Relaxed surfaces of SScAs (P3m1)

Miller indices refer to the conventional cell with roughly a = 3.7 Å, c = 27.0 Å. A slab's termination, or an adsorbate's site, needn't be the most stable one. Unless it was free, the lattice is the bulk crystal's, which may come from another functional.

A (0001) slab (5 As, 5 S and 5 Sc atoms), relaxed in r2SCAN with the first 9 atoms held:
15
Lattice="3.7048 0 0 -1.8524 3.2084 0 0 0 38.5637" pbc="T T F"
Sc 0 2.139 12.052
As 0 0 13.607
Sc 1.852 1.069 15.162
S 0 2.139 16.809
Sc 1.852 1.069 18.37
S 0 0 19.879
Sc 0 2.139 21.547
S 1.852 1.069 22.814
As 0 2.139 25.976
S 0 0 7.457
Sc 0 2.139 8.667
S 1.852 1.069 10.43
As 0 0 27.295
As 1.852 1.069 29.863
As 0 2.139 31.18

A (0001) slab (5 As, 5 S and 5 Sc atoms), relaxed in r2SCAN with the first 9 atoms held:
15
Lattice="3.7048 0 0 -1.8524 3.2084 0 0 0 38.7402" pbc="T T F"
As 0 2.139 12.587
S 0 0 15.926
Sc 0 2.139 17.156
S 1.852 1.069 18.896
Sc 0 2.139 20.528
As 0 0 22.082
Sc 1.852 1.069 23.638
S 0 2.139 25.284
Sc 1.852 1.069 26.846
As 0 2.139 7.204
As 0 0 8.526
As 1.852 1.069 11.264
S 0 0 28.358
Sc 0 2.139 30.064
S 1.852 1.069 31.298
